Relaxed crystal structures

LiCoSe2 (P-3m1), relaxed in r2SCAN:
{"group": "P-3m1", "cell": {"a": 3.578, "c": 5.987}, "sites": [["Li", "1a", 0, 0, 0], ["Co", "1b", 0, 0, 0.5], ["Se", "2d", "1/3", "2/3", 0.2932]]}

AuAlSe2 (I-42d), relaxed in r2SCAN:
{"group": "I-42d", "cell": {"a": 5.898, "c": 11.136}, "sites": [["Au", "4a", 0, 0, 0], ["Al", "4b", 0, 0, 0.5], ["Se", "8d", 0.281, 0.25, 0.125]]}

AuAlSe2 (P42/m), relaxed in r2SCAN:
{"group": "P4_2/m", "cell": {"a": 6.097, "c": 6.296}, "sites": [["Al", "2e", 0, 0, 0.25], ["Au", "2c", 0, 0.5, 0], ["Se", "4j", 0.2428, 0.1829, 0]]}

NaTlSe2 (I-42d), relaxed in r2SCAN:
{"group": "I-42d", "cell": {"a": 6.775, "c": 11.154}, "sites": [["Na", "4a", 0, 0, 0], ["Tl", "4b", 0, 0, 0.5], ["Se", "8d", 0.2764, 0.25, 0.125]]}
